Relaxed surfaces of WIr2 (Cmcm)

Miller indices refer to the conventional cell with roughly a = 8.3 Å, b = 4.8 Å, c = 4.4 Å. A slab's termination, or an adsorbate's site, needn't be the most stable one. Unless it was free, the lattice is the bulk crystal's, which may come from another functional.

A (001) slab (8 Ir and 4 W atoms), relaxed in r2SCAN:
12
Lattice="4.8081 0 0 -2.3654 4.186 0 0 0 21.2828" pbc="T T F"
Ir 1.606 0.024 7.421
Ir -0.769 1.41 7.421
W 1.632 2.797 7.446
Ir 3.201 0.013 9.53
W 0.811 1.39 9.535
Ir -1.563 2.793 9.53
W 1.632 2.796 11.747
Ir 4.006 1.393 11.752
Ir -0.758 4.173 11.752
W 0.811 1.389 13.837
Ir 3.212 2.776 13.861
Ir 0.836 4.162 13.861

A (001) slab with H added as an adsorbate (1 H, 24 Ir and 12 W atoms), relaxed in r2SCAN with the first 18 atoms held:
37
Lattice="-7.1735 4.186 0 -0.0773 -8.3721 0 0 0 21.2828" pbc="T T F"
Ir -0.847 -6.962 6.171
W -3.254 -5.575 6.196
Ir -5.644 -4.162 6.171
Ir -0.836 -4.162 6.171
Ir -3.212 -2.776 6.171
W -5.619 -1.389 6.196
W -0.811 -1.389 6.196
Ir -3.202 0.024 6.171
Ir -5.578 1.41 6.171
Ir -1.64 -5.579 8.28
Ir -4.05 -4.173 8.28
W -6.44 -2.796 8.285
W -1.632 -2.796 8.285
Ir -4.006 -1.393 8.28
Ir -6.415 0.013 8.28
Ir -1.607 0.013 8.28
W -3.997 1.39 8.285
Ir -6.371 2.793 8.28
Ir -0.882 -6.981 10.501
W -3.252 -5.573 10.491
Ir -5.644 -4.202 10.501
Ir -0.835 -4.201 10.495
Ir -3.247 -2.793 10.495
W -5.613 -1.38 10.484
W -0.807 -1.383 10.494
Ir -3.198 -0.013 10.503
Ir -5.612 1.395 10.503
Ir -1.676 -5.578 12.61
Ir -4.032 -4.203 12.61
W -6.415 -2.753 12.591
W -1.641 -2.813 12.573
Ir -4.045 -1.423 12.611
Ir -6.422 -0.036 12.611
Ir -1.635 -0.021 12.636
W -3.995 1.393 12.581
Ir -6.387 2.752 12.636
H -0.12 -0.206 13.667

A (001) slab with H added as an adsorbate (1 H, 24 Ir and 12 W atoms), relaxed in r2SCAN with the first 18 atoms held:
37
Lattice="-7.1735 4.186 0 -0.0773 -8.3721 0 0 0 21.2828" pbc="T T F"
Ir -0.847 -6.962 6.171
W -3.254 -5.575 6.196
Ir -5.644 -4.162 6.171
Ir -0.836 -4.162 6.171
Ir -3.212 -2.776 6.171
W -5.619 -1.389 6.196
W -0.811 -1.389 6.196
Ir -3.202 0.024 6.171
Ir -5.578 1.41 6.171
Ir -1.64 -5.579 8.28
Ir -4.05 -4.173 8.28
W -6.44 -2.796 8.285
W -1.632 -2.796 8.285
Ir -4.006 -1.393 8.28
Ir -6.415 0.013 8.28
Ir -1.607 0.013 8.28
W -3.997 1.39 8.285
Ir -6.371 2.793 8.28
Ir -0.878 -6.977 10.496
W -3.25 -5.57 10.494
Ir -5.643 -4.197 10.496
Ir -0.831 -4.197 10.502
Ir -3.245 -2.788 10.502
W -5.613 -1.379 10.493
W -0.808 -1.385 10.49
Ir -3.201 -0.015 10.497
Ir -5.612 1.392 10.497
Ir -1.683 -5.607 12.612
Ir -4.053 -4.224 12.612
W -6.458 -2.828 12.587
W -1.632 -2.796 12.577
Ir -4.028 -1.429 12.641
Ir -6.436 -0.024 12.641
Ir -1.592 -0.019 12.609
W -3.981 1.417 12.577
Ir -6.407 2.791 12.609
H -5.489 -1.167 13.723

A (001) slab with H added as an adsorbate (1 H, 24 Ir and 12 W atoms), relaxed in r2SCAN with the first 18 atoms held:
37
Lattice="-7.1735 4.186 0 -0.0773 -8.3721 0 0 0 21.2828" pbc="T T F"
Ir -0.847 -6.962 6.171
W -3.254 -5.575 6.196
Ir -5.644 -4.162 6.171
Ir -0.836 -4.162 6.171
Ir -3.212 -2.776 6.171
W -5.619 -1.389 6.196
W -0.811 -1.389 6.196
Ir -3.202 0.024 6.171
Ir -5.578 1.41 6.171
Ir -1.64 -5.579 8.28
Ir -4.05 -4.173 8.28
W -6.44 -2.796 8.285
W -1.632 -2.796 8.285
Ir -4.006 -1.393 8.28
Ir -6.415 0.013 8.28
Ir -1.607 0.013 8.28
W -3.997 1.39 8.285
Ir -6.371 2.793 8.28
Ir -0.877 -6.977 10.495
W -3.255 -5.568 10.49
Ir -5.636 -4.201 10.501
Ir -0.836 -4.198 10.493
Ir -3.245 -2.794 10.499
W -5.617 -1.383 10.488
W -0.807 -1.387 10.491
Ir -3.203 -0.01 10.499
Ir -5.615 1.4 10.499
Ir -1.674 -5.602 12.602
Ir -4.026 -4.174 12.65
W -6.456 -2.765 12.591
W -1.626 -2.795 12.581
Ir -4.038 -1.384 12.608
Ir -6.426 -0.036 12.608
Ir -1.62 -0.011 12.605
W -3.988 1.375 12.58
Ir -6.424 2.748 12.646
H -5.512 -4.37 13.666

A (001) slab with OH added as an adsorbate (1 H, 24 Ir, 1 O and 12 W atoms), relaxed in r2SCAN with the first 18 atoms held:
38
Lattice="-7.1735 4.186 0 -0.0773 -8.3721 0 0 0 21.2828" pbc="T T F"
Ir -0.847 -6.962 6.171
W -3.254 -5.575 6.196
Ir -5.644 -4.162 6.171
Ir -0.836 -4.162 6.171
Ir -3.212 -2.776 6.171
W -5.619 -1.389 6.196
W -0.811 -1.389 6.196
Ir -3.202 0.024 6.171
Ir -5.578 1.41 6.171
Ir -1.64 -5.579 8.28
Ir -4.05 -4.173 8.28
W -6.44 -2.796 8.285
W -1.632 -2.796 8.285
Ir -4.006 -1.393 8.28
Ir -6.415 0.013 8.28
Ir -1.607 0.013 8.28
W -3.997 1.39 8.285
Ir -6.371 2.793 8.28
Ir -0.878 -6.976 10.49
W -3.243 -5.558 10.471
Ir -5.641 -4.197 10.491
Ir -0.828 -4.197 10.478
Ir -3.247 -2.787 10.479
W -5.613 -1.378 10.498
W -0.822 -1.407 10.509
Ir -3.196 -0.018 10.492
Ir -5.616 1.394 10.493
Ir -1.682 -5.592 12.596
Ir -4.043 -4.216 12.598
W -6.439 -2.793 12.572
Ir -4.049 -1.394 12.604
Ir -6.396 -0.023 12.604
Ir -1.59 0.007 12.59
W -3.992 1.397 12.566
Ir -6.385 2.806 12.591
W -1.661 -2.841 12.818
O -1.538 -2.655 14.685
H -1.09 -1.936 15.144

A (001) slab with OH added as an adsorbate (1 H, 24 Ir, 1 O and 12 W atoms), relaxed in r2SCAN with the first 18 atoms held:
38
Lattice="-7.1735 4.186 0 -0.0773 -8.3721 0 0 0 21.2828" pbc="T T F"
Ir -0.847 -6.962 6.171
W -3.254 -5.575 6.196
Ir -5.644 -4.162 6.171
Ir -0.836 -4.162 6.171
Ir -3.212 -2.776 6.171
W -5.619 -1.389 6.196
W -0.811 -1.389 6.196
Ir -3.202 0.024 6.171
Ir -5.578 1.41 6.171
Ir -1.64 -5.579 8.28
Ir -4.05 -4.173 8.28
W -6.44 -2.796 8.285
W -1.632 -2.796 8.285
Ir -4.006 -1.393 8.28
Ir -6.415 0.013 8.28
Ir -1.607 0.013 8.28
W -3.997 1.39 8.285
Ir -6.371 2.793 8.28
Ir -0.863 -6.975 10.487
W -3.245 -5.564 10.481
Ir -5.636 -4.223 10.53
Ir -0.829 -4.19 10.494
Ir -3.252 -2.791 10.478
W -5.599 -1.387 10.491
W -0.806 -1.389 10.5
Ir -3.198 -0.02 10.489
Ir -5.613 1.404 10.5
Ir -1.664 -5.583 12.601
Ir -3.999 -4.205 12.614
W -6.427 -2.789 12.58
Ir -4.023 -1.403 12.619
Ir -6.379 -0.084 12.58
Ir -1.624 0.059 12.579
W -3.981 1.4 12.569
W -1.644 -2.848 12.687
Ir -6.435 2.801 12.657
O -0.609 -2.255 14.323
H -0.982 -1.532 14.847
